Relaxed surfaces of Na5BrCl4 (R-3m)

Miller indices refer to the conventional cell with roughly a = 4.0 Å, c = 49.1 Å. A slab's termination, or an adsorbate's site, needn't be the most stable one. Unless it was free, the lattice is the bulk crystal's, which may come from another functional.

A (1 0 -1 10) slab (4 Br, 16 Cl and 20 Na atoms), relaxed in r2SCAN:
40
Lattice="4.0153 0 0 0 20.0723 0 0 0 23.5008" pbc="T T F"
Br 2.008 5.989 7.254
Na 0 8.158 7.436
Cl 2.008 1.906 7.497
Na 0 3.866 7.53
Cl 2.008 10.155 7.45
Cl 2.008 14.102 7.547
Cl 2.008 18.039 7.535
Na 0 12.131 7.618
Na 0 16.068 7.647
Na 0 20.008 7.617
Na 2.008 1.95 10.299
Cl 0 3.938 10.308
Na 2.008 5.901 10.256
Br 0 8.021 10.303
Na 2.008 10.16 10.261
Na 2.008 18.064 10.338
Cl 0 12.131 10.379
Na 2.008 14.104 10.36
Cl 0 16.083 10.399
Cl 0 20.044 10.363
Cl 2.008 1.982 13.102
Na 0 3.96 13.141
Cl 2.008 5.934 13.121
Cl 2.008 18.092 13.138
Na 0 0 13.163
Na 0 7.904 13.24
Br 2.008 10.043 13.197
Na 0 12.163 13.245
Cl 2.008 14.127 13.193
Na 0 16.114 13.202
Na 2.008 1.996 15.854
Na 2.008 5.933 15.883
Na 2.008 18.129 15.884
Cl 0 0.025 15.965
Cl 0 3.962 15.954
Na 2.008 14.198 15.971
Cl 0 16.159 16.003
Cl 0 7.909 16.05
Na 2.008 9.907 16.065
Br 0 12.075 16.246

A (10-17) slab (8 Br, 32 Cl and 40 Na atoms), relaxed in r2SCAN:
80
Lattice="8.0306 0 0 -2.0077 18.286 0 0 0 27.2852" pbc="T T F"
Br 2.007 4.194 6.954
Na 0.176 6.167 7.659
Na 3.839 6.166 7.659
Cl 6.023 7.861 7.936
Cl 2.008 8.109 8.054
Na -0.022 9.914 8.491
Na 4.037 9.914 8.491
Cl 2.008 11.819 8.723
Cl 6.023 11.789 8.729
Na 0.002 13.721 9.132
Na 4.013 13.72 9.131
Cl 2.007 15.642 9.327
Cl 6.024 15.636 9.321
Na 2.008 3.14 9.699
Na 0 17.566 9.689
Na 4.015 17.554 9.685
Cl -0.012 1.205 9.888
Cl 4.027 1.207 9.887
Na 6.023 3.052 10.298
Br -0.029 5.249 10.368
Br 4.044 5.25 10.368
Na 2.008 7.413 10.798
Na 6.023 7.399 10.758
Cl -0.014 9.341 11.18
Cl 4.029 9.341 11.181
Na 2.007 11.32 11.489
Na 6.023 11.316 11.544
Cl -0.002 13.248 11.845
Cl 4.018 13.249 11.845
Na 2.01 15.214 12.105
Na 6.02 15.219 12.1
Cl 0 17.15 12.42
Cl 4.015 17.167 12.42
Na 0.025 0.839 12.658
Na 3.99 0.839 12.656
Cl 2.008 2.796 12.965
Cl 6.023 2.787 13.029
Na 0.024 4.705 13.297
Na 3.991 4.705 13.297
Br 2.008 6.842 13.648
Br 6.023 6.815 13.638
Na -0.024 8.952 13.988
Na 4.039 8.952 13.988
Cl 2.008 10.87 14.257
Cl 6.023 10.861 14.32
Na -0.025 12.818 14.627
Na 4.04 12.818 14.629
Cl 2.008 14.776 14.865
Cl 6.023 14.793 14.865
Na 0.003 16.724 15.186
Na 4.013 16.729 15.18
Cl 0.002 0.409 15.44
Cl 4.013 0.408 15.44
Na 2.007 2.341 15.741
Na 6.023 2.338 15.796
Cl 0.014 4.316 16.105
Cl 4.002 4.316 16.105
Na 6.023 6.244 16.487
Na 2.008 6.258 16.527
Br 0.029 8.408 16.918
Br 3.986 8.407 16.918
Na 2.007 10.605 16.987
Cl 0.012 12.452 17.397
Cl 4.003 12.45 17.398
Na 6.023 10.517 17.586
Na 2.008 14.389 17.6
Na 6.023 14.377 17.596
Cl -0.001 16.308 17.964
Cl 4.016 16.301 17.958
Na 2.01 18.223 18.154
Na 6.021 18.222 18.153
Cl 6.023 1.838 18.562
Cl 2.008 1.868 18.556
Na 0.022 3.743 18.794
Na 3.994 3.743 18.794
Cl 6.023 5.548 19.231
Cl 2.008 5.796 19.349
Na -0.176 7.49 19.627
Na 4.192 7.491 19.627
Br 6.023 9.463 20.331

A (2 1 -3 10) slab (9 Br, 36 Cl and 45 Na atoms), relaxed in r2SCAN:
90
Lattice="10.6235 0 0 1.5176 16.9628 0 0 0 25.0511" pbc="T T F"
Br 8.329 7.872 7.187
Cl 9.77 1.071 7.496
Cl 3.689 4.373 7.459
Na 5.942 6.071 7.504
Na 10.588 9.803 7.491
Cl 2.215 11.459 7.456
Cl 6.752 14.732 7.494
Na 1.385 2.762 7.631
Na 4.458 13.123 7.63
Na 8.993 16.417 7.649
Br 4.489 8.192 8.557
Na 6.914 9.878 8.702
Cl 9.115 11.649 8.748
Cl 6.051 1.368 8.809
Cl 10.584 4.678 8.791
Na 2.277 6.252 8.781
Cl 3.032 15.008 8.831
Na 8.381 2.938 8.864
Na 11.445 13.261 8.887
Na 5.362 16.584 8.886
Na 9.074 6.7 9.835
Na 4.525 3.357 9.92
Cl 6.822 5.015 9.889
Br 0.768 8.469 9.887
Na 3.039 10.328 9.872
Cl 5.351 11.924 9.922
Na 7.59 13.628 9.926
Na 10.606 0.018 9.952
Cl 2.278 1.657 9.967
Cl 9.878 15.276 9.974
Na 5.27 7.036 11.192
Na 9.868 10.662 11.232
Na 6.814 0.355 11.275
Cl 9.106 2.001 11.316
Na 0.731 3.705 11.266
Cl 3.029 5.351 11.28
Br 7.598 8.797 11.251
Cl 1.549 12.277 11.335
Na 3.798 13.97 11.286
Cl 6.088 15.61 11.326
Na 3.035 0.679 12.526
Cl 5.307 2.359 12.509
Na 7.575 4.033 12.501
Cl 9.846 5.695 12.52
Na 1.494 7.341 12.546
Br 3.794 9.16 12.526
Na 6.095 10.979 12.506
Cl 8.366 12.626 12.532
Cl 2.281 15.962 12.542
Na 10.637 14.287 12.55
Cl 1.5 2.711 13.725
Cl 6.039 6.044 13.716
Cl 9.106 16.319 13.735
Na 9.88 1.003 13.776
Na 3.79 4.351 13.765
Na 8.343 7.658 13.82
Br 10.614 9.523 13.8
Cl 4.559 12.969 13.771
Na 6.857 14.616 13.786
Na 2.318 11.285 13.859
Na 6.088 1.34 15.099
Cl 8.334 3.045 15.077
Na 10.621 4.693 15.125
Cl 2.238 6.396 15.129
Na 3.064 14.964 15.131
Cl 5.31 16.663 15.084
Na 4.549 7.993 15.179
Br 6.821 9.851 15.164
Na 9.138 11.621 15.216
Cl 11.389 13.305 15.162
Na 2.226 1.736 16.165
Cl 4.556 3.313 16.22
Na 6.767 5.06 16.164
Na 9.831 15.382 16.187
Cl 1.537 16.953 16.242
Cl 9.097 6.672 16.303
Na 11.298 8.443 16.349
Na 5.311 12.069 16.27
Cl 7.627 13.642 16.26
Br 3.099 10.129 16.494
Na 9.219 1.903 17.402
Na 3.13 5.197 17.421
Na 6.203 15.558 17.42
Na 1.646 12.249 17.548
Cl 6.924 0.286 17.556
Cl 0.836 3.588 17.557
Cl 5.373 6.862 17.595
Na 7.624 8.518 17.56
Cl 3.899 13.947 17.593
Br 9.883 10.448 17.864
